Relaxed surfaces of Zr2CuGe2 (C2/m)

Miller indices refer to the conventional cell with roughly a = 10.2 Å, b = 3.9 Å, c = 9.8 Å, beta = 117.2°. A slab's termination, or an adsorbate's site, needn't be the most stable one. Unless it was free, the lattice is the bulk crystal's, which may come from another functional.

A (001) slab with O added as an adsorbate (6 Cu, 12 Ge, 1 O and 12 Zr atoms), relaxed in RPBE with the first 15 atoms held:
31
Lattice="5.9365 5.1455 0 -5.9365 5.1455 0 0 0 22.6187" pbc="T T F"
Ge -3.958 6.171 6.331
Ge 0 6.171 6.331
Ge 3.958 6.171 6.331
Cu 0 2.126 7.119
Cu -1.979 7.272 7.119
Cu 1.979 7.272 7.119
Zr -1.979 4.357 7.186
Zr 1.979 4.357 7.186
Zr 0 9.503 7.186
Ge -3.958 3.707 9.021
Ge 0 3.707 9.021
Ge 3.958 3.707 9.021
Zr -3.958 6.533 9.196
Zr 0 6.533 9.196
Zr 3.958 6.533 9.196
Zr 1.979 4.401 10.923
Zr -2.004 4.349 10.95
Ge 1.979 7.234 11.029
Zr 0.025 9.494 10.95
Ge -0.087 2.048 11.133
Ge -1.892 7.194 11.133
Zr -3.958 6.72 12.902
Cu -0.139 3.689 12.987
Cu 4.096 3.689 12.987
Zr 0.343 6.645 13.13
Zr 3.614 6.645 13.13
Cu -3.958 3.905 13.162
Ge -1.911 5.096 13.732
Ge 5.869 5.096 13.732
Ge 1.979 4.244 13.862
O 1.979 7.233 14.2

A (001) slab with O added as an adsorbate (6 Cu, 12 Ge, 1 O and 12 Zr atoms), relaxed in RPBE with the first 15 atoms held:
31
Lattice="5.9365 5.1455 0 -5.9365 5.1455 0 0 0 22.6187" pbc="T T F"
Ge -3.958 6.171 6.331
Ge 0 6.171 6.331
Ge 3.958 6.171 6.331
Cu 0 2.126 7.119
Cu -1.979 7.272 7.119
Cu 1.979 7.272 7.119
Zr -1.979 4.357 7.186
Zr 1.979 4.357 7.186
Zr 0 9.503 7.186
Ge -3.958 3.707 9.021
Ge 0 3.707 9.021
Ge 3.958 3.707 9.021
Zr -3.958 6.533 9.196
Zr 0 6.533 9.196
Zr 3.958 6.533 9.196
Zr -1.978 4.38 10.928
Zr 1.971 4.367 10.925
Zr 0.007 9.512 10.925
Ge -1.979 7.224 11.045
Ge 0.051 2.063 11.138
Ge 1.927 7.21 11.137
Cu 3.959 3.843 12.906
Cu -4.032 3.697 12.975
Cu 0.074 3.696 12.974
Zr 3.955 6.673 12.96
Zr -3.71 6.549 13.052
Zr -0.246 6.546 13.052
Ge 1.956 4.929 13.76
Ge 0.024 10.081 13.758
Ge -1.979 4.265 14.015
O -1.977 6.397 14.236

A (001) slab (6 Cu, 12 Ge and 12 Zr atoms), relaxed in RPBE with the first 15 atoms held:
30
Lattice="5.9365 5.1455 0 -5.9365 5.1455 0 0 0 22.6187" pbc="T T F"
Ge -3.958 6.171 6.331
Ge 0 6.171 6.331
Ge 3.958 6.171 6.331
Cu 0 2.126 7.119
Cu -1.979 7.272 7.119
Cu 1.979 7.272 7.119
Zr -1.979 4.357 7.186
Zr 1.979 4.357 7.186
Zr 0 9.503 7.186
Ge -3.958 3.707 9.021
Ge 0 3.707 9.021
Ge 3.958 3.707 9.021
Zr -3.958 6.533 9.196
Zr 0 6.533 9.196
Zr 3.958 6.533 9.196
Zr -1.979 4.397 10.922
Zr 1.979 4.399 10.921
Zr 0 9.543 10.922
Ge -0.002 2.078 11.101
Ge -1.977 7.224 11.101
Ge 1.979 7.223 11.101
Zr -3.958 6.586 12.937
Zr 0.002 6.582 12.935
Zr 3.956 6.582 12.935
Cu -3.958 3.668 12.997
Cu -0.002 3.669 12.996
Cu 3.96 3.669 12.996
Ge -1.98 4.769 13.789
Ge 1.979 4.759 13.793
Ge 0.001 9.914 13.789

A (001) slab with H2O added as an adsorbate (6 Cu, 12 Ge, 2 H, 1 O and 12 Zr atoms), relaxed in RPBE with the first 15 atoms held:
33
Lattice="5.9365 5.1455 0 -5.9365 5.1455 0 0 0 22.6187" pbc="T T F"
Ge -3.958 6.171 6.331
Ge 0 6.171 6.331
Ge 3.958 6.171 6.331
Cu 0 2.126 7.119
Cu -1.979 7.272 7.119
Cu 1.979 7.272 7.119
Zr -1.979 4.357 7.186
Zr 1.979 4.357 7.186
Zr 0 9.503 7.186
Ge -3.958 3.707 9.021
Ge 0 3.707 9.021
Ge 3.958 3.707 9.021
Zr -3.958 6.533 9.196
Zr 0 6.533 9.196
Zr 3.958 6.533 9.196
Zr -1.963 4.39 10.904
Zr 1.98 4.4 10.917
Zr -0.019 9.535 10.912
Ge 0.052 2.064 11.124
Ge -2.026 7.211 11.123
Ge 1.974 7.226 11.093
Zr -0.03 6.607 12.921
Zr 3.982 6.613 12.907
Cu -3.96 3.673 12.974
Cu 0.041 3.701 12.955
Cu 3.91 3.692 12.967
Zr -3.951 6.563 13.14
Ge -1.955 4.696 13.785
Ge 1.98 4.876 13.771
Ge -0.031 9.844 13.782
O 1.85 1.891 15.492
H 1.829 2.871 15.558
H 0.963 1.587 15.762
